Relaxed structures from a DFT study of Cl at the asymmetric 52.2° grain boundary (3 -4 0)/(2 -11 10) (Σ75) in CsCl-type RuAl

They can include metastable forms and reference structures, such as a clean host or a free molecule. Learned potentials proposed many of the starting structures, and made any amorphous part.

A form of the boundary (Al155Cl8Ru155), relaxed in r2SCAN:
318
Lattice="8.9491 0 -0.0083 -2.983 14.9152 -0.0005 -0.3196 -4.9233 32.8733" pbc="T T T"
Ru -1.492 7.458 0
Ru 1.491 7.458 0.002
Ru 4.445 7.45 -0.003
Al 0.005 5.383 0.331
Al 2.992 5.384 0.33
Al 5.977 5.381 0.327
Ru 1.502 3.292 0.579
Ru 4.482 3.291 0.577
Ru 7.47 3.286 0.577
Al 0.006 1.194 0.869
Al 2.979 1.194 0.873
Al 5.974 1.195 0.866
Ru -1.501 14.019 1.217
Ru 1.482 14.026 1.204
Ru 4.47 14.023 1.205
Al -0.017 11.932 1.505
Al 2.97 11.935 1.503
Al 5.956 11.931 1.508
Ru -1.505 9.827 1.765
Ru 1.479 9.833 1.766
Ru 4.474 9.828 1.753
Al 0.018 7.764 2.146
Al 2.974 7.76 2.139
Al 5.97 7.756 2.136
Ru 1.499 5.692 2.422
Ru 4.483 5.694 2.404
Ru 7.484 5.697 2.408
Al 0.014 3.573 2.647
Al 5.994 3.595 2.635
Al 2.987 3.583 2.657
Ru 4.477 1.491 2.941
Ru 7.461 1.481 2.946
Ru 1.49 1.48 2.957
Al -0.015 14.333 3.311
Al 2.962 14.32 3.288
Al 5.946 14.326 3.317
Ru -1.519 12.227 3.595
Ru 1.458 12.242 3.586
Ru 4.46 12.246 3.581
Al -0.036 10.145 3.794
Al 2.998 10.133 3.756
Al 5.935 10.121 3.815
Ru 4.46 8.035 4.262
Ru -1.459 8.079 4.271
Ru 1.508 8.094 4.359
Al 0.053 6.003 4.545
Al 2.971 5.993 4.522
Al 6.023 6.011 4.488
Ru 4.52 3.897 4.726
Ru 1.496 3.842 4.762
Ru 7.514 3.887 4.761
Al 5.983 1.887 4.903
Al -0.018 1.758 4.992
Al 2.992 1.778 4.971
Ru 1.455 -0.261 5.451
Ru 4.456 -0.295 5.464
Ru 7.378 -0.328 5.456
Al 2.933 12.512 5.636
Al 5.902 12.532 5.67
Al -0.027 12.57 5.664
Ru 1.461 10.404 5.832
Ru -1.506 10.445 5.921
Ru 4.387 10.387 5.886
Al 5.993 8.347 6.302
Al 0.005 8.347 6.525
Al 3.015 8.272 6.537
Al 3.089 4.215 6.593
Al 0.026 4.191 6.731
Al 6.049 4.239 6.664
Ru 4.584 6.245 6.731
Ru -1.438 6.302 6.737
Ru 1.586 6.163 6.897
Cl 5.926 0.807 6.957
Al -0.07 -0.205 7.487
Al 2.85 -0.056 7.525
Al 2.814 10.76 7.846
Al 5.822 10.776 7.77
Ru -1.561 12.748 7.823
Ru 1.405 12.967 7.821
Ru 0.072 10.763 7.913
Ru 4.272 12.781 7.878
Cl 2.907 2.469 8.241
Cl -0.321 1.864 8.302
Cl 5.871 3.171 8.708
Ru 6.093 5.983 8.848
Al 1.991 4.597 8.995
Ru -0.409 5.267 8.961
Ru 3.619 6.559 9.048
Ru -1.258 7.964 8.985
Al 1.135 7.171 9.293
Al 5.312 8.537 9.532
Ru 2.833 9.053 9.604
Ru -2.062 10.559 9.865
Al 0.401 9.786 10.023
Al 4.382 11.198 10.039
Ru 1.94 11.84 10.009
Ru 5.82 13.348 9.973
Ru 3.826 -0.284 10.113
Al -0.552 12.557 10.139
Al 6.328 -0.912 10.181
Al 1.365 0.409 10.527
Ru 7.816 1.228 10.563
Ru 2.773 2.555 10.644
Al 5.25 1.829 10.738
Ru 6.775 4.078 10.746
Al 0.279 3.386 10.894
Al 4.229 4.757 11.016
Ru 1.76 5.443 11.192
Al -0.718 6.149 11.312
Ru 5.77 6.796 11.304
Al 3.305 7.475 11.564
Ru 0.819 8.136 11.664
Al -1.652 8.861 11.734
Ru 4.832 9.524 11.809
Al 2.368 10.215 11.95
Ru -0.126 10.974 12.093
Al -2.659 11.674 12.079
Ru 3.826 12.364 12.166
Al 1.361 13.071 12.215
Ru 1.85 -1.205 12.35
Al 8.318 -0.49 12.391
Ru 5.83 0.207 12.497
Al 3.318 0.892 12.585
Ru 0.824 1.626 12.719
Al 7.257 2.338 12.791
Ru 4.756 3.019 12.882
Al 2.287 3.708 13.012
Ru -0.221 4.411 13.141
Al 6.266 5.083 13.191
Ru 3.809 5.787 13.347
Al 1.307 6.468 13.523
Ru -1.2 7.181 13.577
Al 5.286 7.875 13.704
Ru 2.803 8.565 13.823
Al 0.323 9.253 13.932
Ru -2.155 9.971 13.984
Al 4.314 10.658 14.059
Ru 1.832 11.368 14.173
Al -0.669 12.066 14.312
Ru 5.805 12.76 14.345
Al 6.306 -1.458 14.426
Ru 3.82 -0.772 14.511
Al 1.328 -0.073 14.608
Ru 7.79 0.63 14.7
Al 5.296 1.321 14.77
Ru 2.807 2.01 14.9
Al 0.318 2.715 15.013
Ru 6.77 3.408 15.103
Al 4.29 4.101 15.214
Ru 1.807 4.786 15.336
Al -0.677 5.489 15.451
Ru 5.795 6.177 15.548
Al 3.304 6.869 15.668
Ru 0.812 7.574 15.799
Al -1.673 8.272 15.881
Ru 4.79 8.969 15.978
Al 2.302 9.668 16.084
Ru -0.177 10.356 16.187
Al -2.659 11.053 16.258
Ru 3.806 11.746 16.323
Al 1.317 12.45 16.435
Ru 1.811 -1.762 16.549
Al 8.275 -1.068 16.614
Ru 5.794 -0.371 16.685
Al 3.314 0.317 16.787
Ru 0.826 1.016 16.893
Al 7.289 1.713 16.991
Ru 4.804 2.411 17.073
Al 2.312 3.116 17.204
Ru -0.179 3.808 17.324
Al 6.293 4.496 17.421
Ru 3.809 5.199 17.536
Al 1.327 5.884 17.658
Ru -1.154 6.577 17.769
Al 5.298 7.27 17.859
Ru 2.809 7.975 17.972
Al 0.32 8.664 18.102
Ru -2.174 9.355 18.172
Al 4.289 10.057 18.264
Ru 1.796 10.757 18.361
Al -0.69 11.443 18.446
Ru 8.76 -2.775 18.519
Al 6.285 -2.081 18.56
Ru 3.784 -1.383 18.699
Al 1.302 -0.674 18.813
Ru 7.771 0.014 18.888
Al 5.293 0.732 18.94
Ru 2.814 1.419 19.049
Al 0.33 2.11 19.168
Ru 6.816 2.804 19.295
Al 4.31 3.517 19.349
Ru 1.807 4.198 19.525
Al -0.65 4.901 19.681
Ru 5.837 5.574 19.731
Al 3.329 6.277 19.86
Ru 0.86 6.965 19.99
Al -1.641 7.647 20.081
Ru 4.792 8.359 20.153
Al 2.298 9.093 20.287
Ru -0.214 9.778 20.375
Al -2.702 10.475 20.481
Ru 3.766 11.19 20.522
Al 4.255 -3.086 20.657
Ru 1.79 -2.379 20.706
Al 8.275 -1.689 20.793
Ru 5.742 -0.989 20.779
Al 3.249 -0.23 20.922
Ru 0.784 0.461 21.062
Al 7.269 1.124 21.138
Ru 4.797 1.849 21.208
Al 2.311 2.51 21.308
Ru -0.154 3.188 21.568
Al 6.334 3.836 21.56
Ru 3.856 4.542 21.68
Al 1.387 5.228 21.856
Al 5.337 6.599 21.978
Ru -1.159 5.907 22.126
Al 0.366 8.156 22.134
Ru 2.843 7.43 22.227
Ru -2.2 8.757 22.309
Al 4.251 9.576 22.345
Al 6.168 -2.573 22.733
Al -0.712 10.896 22.691
Al 1.234 -1.213 22.833
Al 5.215 0.199 22.849
Ru 1.791 10.269 22.759
Ru -0.203 -3.363 22.899
Ru 3.676 -1.856 22.863
Ru 7.678 -0.574 23.007
Ru 2.783 0.932 23.268
Al 0.304 1.447 23.34
Al 4.481 2.813 23.579
Ru 1.997 3.426 23.824
Ru 6.874 2.021 23.887
Ru 6.025 4.718 23.911
Al 3.625 5.388 23.877
Ru -0.477 4.001 24.024
Cl -0.255 6.814 24.164
Cl 2.709 7.515 24.631
Cl 5.937 8.12 24.57
Ru 1.344 -2.797 24.994
Ru 7.177 -2.763 25.048
Al 2.802 -0.775 25.026
Ru 5.544 -0.779 24.959
Ru 4.211 -2.982 25.051
Al -0.206 -0.791 25.102
Al 2.766 10.041 25.347
Al 5.686 10.189 25.385
Cl -0.31 9.178 25.915
Ru 4.03 3.822 25.975
Ru 1.032 3.739 26.141
Ru 7.054 3.683 26.135
Al 5.59 5.794 26.141
Al -0.433 5.746 26.208
Al 5.612 1.638 26.347
Al 2.601 1.713 26.335
Al 2.527 5.77 26.279
Al -0.377 1.638 26.57
Ru 7.122 -0.46 26.951
Ru 1.229 -0.402 26.986
Ru 4.155 -0.419 27.04
Al 5.643 -2.585 27.208
Al -0.286 -2.547 27.202
Al 2.683 -2.527 27.236
Ru 4.162 10.246 27.421
Ru -1.762 10.313 27.416
Ru 1.16 10.28 27.408
Al 2.624 8.207 27.901
Al 5.634 8.227 27.88
Al -0.367 8.098 27.969
Ru -1.898 6.098 28.111
Ru 1.096 6.088 28.146
Ru 4.12 6.143 28.109
Al 2.645 3.992 28.35
Al 5.564 3.982 28.327
Al -0.406 3.973 28.384
Ru 4.108 1.891 28.513
Ru 1.156 1.95 28.61
Ru 7.075 1.906 28.601
Al 5.652 -0.16 29.078
Al -0.319 -0.136 29.057
Al 2.618 -0.148 29.116
Ru 1.156 -2.261 29.291
Ru 4.158 -2.257 29.286
Ru 7.135 -2.242 29.277
Al 8.619 -4.341 29.547
Al 2.655 -4.335 29.584
Al 5.631 -4.348 29.561
Ru -1.845 8.503 29.926
Ru 1.139 8.493 29.931
Ru 4.126 8.504 29.915
Al -0.378 6.39 30.236
Al 2.629 6.401 30.215
Al 5.602 6.411 30.225
Ru 4.117 4.293 30.45
Ru -1.868 4.288 30.464
Ru 1.133 4.291 30.468
Al -0.354 2.228 30.736
Al 2.642 2.225 30.733
Al 5.598 2.221 30.726
Ru 1.142 0.156 31.119
Ru 4.137 0.152 31.106
Ru 7.121 0.157 31.107
Al -0.34 -1.946 31.364
Al 2.646 -1.95 31.369
Al 5.633 -1.947 31.367
Ru 1.146 -4.038 31.666
Ru 4.134 -4.041 31.668
Ru 7.117 -4.034 31.655
Al -0.357 8.79 32.006
Al 2.637 8.79 31.999
Al 5.61 8.79 32.003
Ru -1.854 6.699 32.295
Ru 1.134 6.694 32.295
Ru 4.114 6.692 32.293
Al -0.361 4.604 32.545
Al 2.624 4.6 32.542
Al 5.611 4.602 32.541

A form of the boundary (Al153Cl8Ru153), relaxed in r2SCAN:
314
Lattice="8.9491 0 0.0005 -2.983 14.9152 -0.0126 2.8885 -1.6859 32.4619" pbc="T T T"
Ru 4.472 7.43 0
Ru -1.492 7.458 0
Ru 1.496 7.458 -0.002
Al 0.012 5.368 0.347
Al 2.98 5.365 0.353
Al 5.964 5.368 0.353
Ru 1.491 3.274 0.667
Ru 4.475 3.276 0.674
Ru 7.462 3.276 0.667
Al -0.008 1.196 0.948
Al 5.973 1.2 0.948
Al 2.984 1.2 0.954
Ru -1.494 14.036 1.177
Ru 1.492 14.035 1.167
Ru 4.47 14.029 1.171
Al 0.001 11.932 1.406
Al 2.978 11.935 1.415
Al 5.962 11.933 1.424
Ru -1.492 9.842 1.712
Ru 1.493 9.845 1.72
Ru 4.467 9.846 1.726
Al 0.012 7.744 2.056
Al 2.974 7.742 2.063
Al 5.966 7.745 2.055
Ru 1.495 5.639 2.438
Ru 7.471 5.65 2.418
Ru 4.47 5.655 2.427
Al -0.008 3.576 2.789
Al 2.982 3.578 2.788
Al 5.979 3.586 2.78
Ru 1.48 1.511 3.065
Ru 4.489 1.517 3.067
Ru 7.449 1.509 3.089
Al 5.945 14.347 3.291
Al 0.018 14.363 3.291
Al 2.975 14.35 3.301
Ru -1.479 12.27 3.482
Ru 1.478 12.256 3.487
Ru 4.456 12.259 3.489
Al 5.974 10.148 3.747
Al -0.008 10.128 3.751
Al 2.972 10.131 3.773
Ru 1.5 8.014 4.128
Ru 4.471 8.035 4.111
Ru 7.46 8.03 4.102
Al 0.009 5.948 4.528
Al 2.987 5.942 4.55
Al 5.987 5.945 4.478
Ru 1.475 3.853 4.909
Ru 4.491 3.875 4.887
Ru 7.464 3.87 4.929
Al 2.989 1.822 5.19
Al 5.968 1.826 5.284
Al 8.93 1.805 5.256
Ru 1.485 -0.252 5.38
Ru 4.48 -0.234 5.448
Ru 7.433 -0.278 5.462
Al 0.02 12.571 5.545
Al 2.912 12.552 5.526
Al 5.974 12.556 5.498
Ru 1.451 10.394 5.83
Ru -1.493 10.475 5.837
Ru 4.486 10.453 5.804
Al 5.986 8.458 6.035
Al 2.995 8.329 6.134
Al -0.028 8.374 6.102
Ru 4.568 6.233 6.626
Ru 7.471 6.285 6.626
Ru 1.502 6.317 6.69
Al 2.984 4.137 6.884
Al -0.005 4.016 6.985
Al 5.956 4.112 7.01
Al 2.968 0.033 7.456
Al 8.947 0.069 7.468
Ru 4.421 2.146 7.534
Al 5.903 0.035 7.617
Ru 1.53 2.104 7.573
Al 2.961 10.822 7.606
Ru 4.456 12.838 7.61
Ru -1.549 12.909 7.636
Ru 7.435 2.138 7.713
Al -0.038 10.77 7.798
Al 6.015 10.798 7.793
Ru 1.428 12.812 7.757
Cl 5.992 7.476 8.151
Cl -0.04 5.846 8.475
Al 3.337 6.039 8.698
Cl -0.286 8.815 9.107
Cl 3.14 8.724 9.288
Ru 4.319 10.826 9.644
Ru 1.485 0.001 9.694
Ru 5.911 12.79 9.673
Ru 3.433 13.551 9.811
Ru 5.457 1.383 9.885
Al 2.964 2.135 9.917
Ru 0.452 2.787 9.932
Al 1.885 11.561 9.855
Ru -0.572 12.204 9.853
Al 0.977 14.219 9.942
Al 7.915 0.735 9.986
Al 6.918 3.439 10.187
Ru 4.411 4.226 10.188
Al 1.921 4.868 10.739
Ru 8.368 5.536 10.769
Al 5.851 6.294 10.896
Ru 3.344 7.026 10.942
Ru 7.404 8.382 11.194
Al 0.872 7.6 11.262
Ru 2.478 9.667 11.396
Al 5.014 9.089 11.472
Ru 6.485 11.173 11.52
Al 0.011 10.455 11.626
Al 3.927 11.909 11.83
Ru 1.443 12.616 11.925
Ru 5.442 13.986 11.904
Ru 3.432 0.508 12.042
Al -1.031 13.365 11.971
Al 5.919 -0.205 12.067
Al 0.941 1.175 12.076
Ru 7.418 1.837 12.23
Al 4.95 2.551 12.239
Ru 2.463 3.172 12.409
Al 8.935 3.861 12.56
Ru 6.448 4.583 12.626
Al 3.954 5.255 12.742
Ru 1.459 5.954 12.992
Al 7.887 6.698 13.064
Ru 5.415 7.368 13.185
Al 2.931 8.076 13.339
Ru 0.45 8.782 13.431
Al 6.914 9.465 13.509
Ru 4.431 10.192 13.636
Al 1.947 10.867 13.721
Ru -0.552 11.585 13.803
Al 5.932 12.274 13.836
Ru 3.45 13.001 13.992
Ru 1.418 -0.515 14.134
Al 0.931 13.725 14.096
Al 7.895 0.176 14.217
Ru 5.416 0.876 14.283
Al 2.941 1.537 14.387
Ru 9.417 2.215 14.449
Al 6.933 2.925 14.557
Ru 4.446 3.611 14.639
Al 1.965 4.262 14.787
Ru 8.423 4.999 14.898
Al 5.938 5.678 14.994
Ru 3.446 6.378 15.133
Al 0.947 7.096 15.268
Ru 7.404 7.797 15.375
Al 4.913 8.499 15.486
Ru 2.431 9.19 15.6
Al -0.06 9.901 15.705
Ru 6.404 10.589 15.774
Al 3.921 11.277 15.894
Ru 1.442 11.977 15.972
Al -1.038 12.67 16.047
Ru 5.433 13.352 16.127
Al 2.937 14.059 16.218
Ru 3.424 -0.149 16.333
Al 9.894 0.532 16.414
Ru 7.415 1.225 16.488
Al 4.936 1.925 16.566
Ru 2.453 2.613 16.686
Al 8.917 3.301 16.755
Ru 6.425 4.013 16.86
Al 3.944 4.704 16.975
Ru 1.453 5.405 17.085
Al 7.91 6.106 17.192
Ru 5.411 6.824 17.327
Al 2.919 7.524 17.466
Ru 0.434 8.204 17.563
Al 6.891 8.94 17.674
Ru 4.41 9.591 17.821
Al 1.923 10.278 17.903
Ru -0.561 10.987 18.011
Al 5.915 11.665 18.073
Ru 3.441 12.327 18.177
Al 0.962 13.027 18.243
Ru 7.438 13.717 18.326
Al 7.926 -0.523 18.364
Ru 5.407 0.201 18.468
Al 2.925 0.929 18.624
Ru 9.408 1.617 18.658
Al 6.91 2.336 18.739
Ru 4.426 3.01 18.825
Al 1.942 3.737 18.951
Ru 8.406 4.421 19.029
Al 5.925 5.127 19.121
Ru 3.442 5.834 19.275
Al 0.969 6.504 19.396
Ru 7.397 7.249 19.468
Al 4.903 7.947 19.718
Ru 2.409 8.62 19.834
Al -0.078 9.342 19.9
Ru 6.394 10.03 20.051
Al 3.906 10.651 20.221
Ru 1.438 11.366 20.231
Al 7.916 12.027 20.384
Ru 5.424 12.694 20.418
Al 2.938 13.407 20.393
Al 9.887 -0.163 20.489
Ru 7.413 0.586 20.535
Ru 3.414 -0.784 20.556
Al 4.929 1.294 20.63
Al 8.845 2.748 20.834
Ru 2.371 2.029 20.94
Al 3.843 4.113 20.988
Ru 6.378 3.535 21.064
Al 7.985 5.602 21.198
Ru 1.452 4.82 21.266
Ru 5.513 6.176 21.519
Al 3.006 6.909 21.565
Ru 0.489 7.666 21.692
Al 6.936 8.334 21.722
Ru 4.446 8.976 22.272
Al 1.938 9.763 22.273
Al 7.88 -1.017 22.518
Ru 8.405 10.415 22.529
Al 5.892 11.068 22.544
Al 0.941 12.467 22.474
Ru 5.424 -0.349 22.649
Ru 9.428 0.998 22.607
Al 6.972 1.641 22.605
Ru 3.4 11.82 22.575
Ru 2.945 0.412 22.787
Ru 4.538 2.377 22.817
Ru 7.372 13.201 22.766
Cl 5.716 4.478 23.172
Cl 9.142 4.387 23.354
Al 5.519 7.163 23.762
Cl 8.897 7.356 23.985
Cl 2.864 5.726 24.309
Ru 7.428 0.39 24.703
Al 2.841 2.405 24.667
Al 8.895 2.433 24.663
Ru 1.422 11.065 24.748
Ru 10.405 0.293 24.824
Al 2.954 13.168 24.843
Ru 4.4 0.364 24.85
Al 5.895 2.38 24.854
Ru 4.435 11.056 24.927
Ru 7.326 11.098 24.887
Al -0.091 13.133 24.992
Al 5.888 13.169 25.005
Al 2.9 9.09 25.451
Al 8.862 9.186 25.475
Al 5.872 9.066 25.577
Ru 1.385 6.918 25.834
Ru 7.354 6.886 25.77
Ru 4.288 6.969 25.834
Al 5.861 4.874 26.326
Al 2.871 4.744 26.425
Al 8.884 4.829 26.358
Ru 10.35 2.728 26.623
Ru 7.406 2.808 26.63
Ru 4.37 2.75 26.656
Al 8.837 0.632 26.915
Al 5.944 0.65 26.935
Al 2.882 0.646 26.962
Ru 4.377 13.436 27.012
Ru 1.424 13.48 26.999
Ru 7.371 13.454 27.081
Al -0.074 11.397 27.205
Al 2.888 11.376 27.176
Al 5.868 11.38 27.27
Ru 1.393 9.333 27.531
Ru 4.366 9.328 27.573
Ru 7.382 9.35 27.551
Al 5.87 7.26 27.91
Al 8.848 7.254 27.932
Al 2.87 7.258 27.983
Ru 4.385 5.168 28.349
Ru 7.356 5.188 28.333
Ru 1.396 5.172 28.358
Al 2.883 3.054 28.713
Al 5.885 3.071 28.687
Al 8.864 3.074 28.709
Ru 4.401 0.943 28.971
Ru 7.378 0.947 28.973
Ru 10.335 0.932 28.978
Al 8.839 -1.16 29.169
Al 2.912 -1.145 29.169
Al 5.882 -1.148 29.159
Ru 1.407 11.694 29.371
Ru 4.368 11.685 29.393
Ru 7.377 11.691 29.395
Al 2.877 9.616 29.68
Al 5.874 9.624 29.672
Al 8.864 9.626 29.671
Ru 4.386 7.548 30.034
Ru 1.386 7.553 30.042
Ru 7.362 7.563 30.022
Al 2.89 5.458 30.406
Al 5.882 5.46 30.398
Al 8.845 5.459 30.404
Ru 4.389 3.356 30.735
Ru 7.364 3.357 30.74
Ru 10.349 3.36 30.748
Al 2.895 1.269 31.037
Al 5.879 1.267 31.045
Al 8.856 1.27 31.054
Ru 4.386 -0.827 31.289
Ru 7.364 -0.832 31.293
Ru 10.35 -0.833 31.283
Al 2.883 12.003 31.512
Al 5.873 12.002 31.506
Al 8.865 12.006 31.512
Ru 1.394 9.927 31.793
Ru 4.381 9.927 31.786
Ru 7.366 9.928 31.794
Al 2.892 7.835 32.108
Al 5.877 7.838 32.107
Al 8.845 7.834 32.113
